Relaxed structures from a DFT study of gaseous MoCl5(NHMe); name: pentachloro(methylamido)molybdenum

They can include metastable forms and fragments. An ion may have rearranged or come apart. Learned potentials proposed many of the starting structures.

The neutral form of MoCl5(NHMe) (1 C, 5 Cl, 4 H, 1 Mo and 1 N atoms, singlet), relaxed in ωB97X-D3(BJ):
12
pbc="F F F"
Mo -0.808 -0.336 -0.9
Cl -2.368 -0.006 -2.54
Cl -2.06 -1.792 0.33
Cl -1.796 1.533 0.05
Cl -0.027 -2.104 -2.117
Cl 0.808 0.956 -1.826
C 1.299 0.586 1.154
N 0.342 -0.366 0.634
H 2.075 0.783 0.416
H 0.774 1.528 1.358
H 1.741 0.212 2.078
H 0.021 -0.993 1.362

The cation of MoCl5(NHMe) (1 C, 5 Cl, 4 H, 1 Mo and 1 N atoms, charge +1, doublet), relaxed in ωB97X-D3(BJ):
12
pbc="F F F"
Mo 1.444 0.372 0.176
Cl 1.313 -0.196 2.34
Cl 0.896 0.853 -1.936
Cl 3.588 0.674 0.041
Cl 0.844 2.453 0.751
Cl 1.366 -1.801 -0.342
C -1.676 -0.606 -0.488
N -0.754 0.088 0.351
H -1.184 -1.025 -1.362
H -2.477 0.082 -0.791
H -2.158 -1.404 0.095
H -1.202 0.51 1.165

The anion of MoCl5(NHMe) (1 C, 5 Cl, 4 H, 1 Mo and 1 N atoms, charge -1, doublet), relaxed in ωB97X-D3(BJ):
12
pbc="F F F"
Mo -0.74 -0.328 -0.903
Cl -2.389 -0.1 -2.618
Cl -2.186 -1.727 0.319
Cl -1.668 1.645 -0.024
Cl 0.112 -2.209 -1.983
Cl 0.865 0.932 -2.046
C 1.232 0.614 1.209
N 0.35 -0.389 0.659
H 1.823 1.064 0.411
H 0.633 1.409 1.673
H 1.894 0.175 1.962
H 0.075 -1.086 1.341

The neutral form of MoCl4(NHMe) (1 C, 4 Cl, 4 H, 1 Mo and 1 N atoms, doublet), relaxed in ωB97X-D3(BJ):
11
pbc="F F F"
Mo 0.558 -0.694 -1.05
Cl -0.869 -0.937 -2.767
Cl 0.247 -2.905 -0.453
Cl 0.819 1.532 -1.56
Cl 2.78 -0.929 -0.841
C -0.607 1.056 1.142
N -0.283 -0.237 0.542
H 0.3 1.642 1.294
H -1.276 1.62 0.492
H -1.094 0.886 2.104
H -0.576 -1.034 1.096

The cation of MoCl4(NHMe) (1 C, 4 Cl, 4 H, 1 Mo and 1 N atoms, charge +1, singlet), relaxed in ωB97X-D3(BJ):
11
pbc="F F F"
Mo 0.102 -0.541 -1.146
Cl 0.107 -1.484 -3.164
Cl -1.127 -2.399 -0.673
Cl -0.652 1.383 -1.836
Cl 2.258 -0.466 -0.893
C 0.085 0.937 1.33
N -0.371 -0.273 0.644
H 0.851 1.461 0.761
H -0.776 1.602 1.465
H 0.491 0.651 2.304
H -0.968 -0.87 1.207

The anion of MoCl4(NHMe) (1 C, 4 Cl, 4 H, 1 Mo and 1 N atoms, charge -1, triplet), relaxed in ωB97X-D3(BJ):
11
pbc="F F F"
Mo 1.034 -0.819 0.375
Cl 1.046 -1.389 2.615
Cl -0.747 -2.38 -0.009
Cl 2.225 -1.757 -1.37
Cl 2.801 0.78 0.751
C -1.424 0.81 -0.488
N -0.041 0.66 -0.075
H -1.9 -0.165 -0.538
H -1.481 1.283 -1.476
H -1.972 1.436 0.226
H 0.458 1.54 -0.01
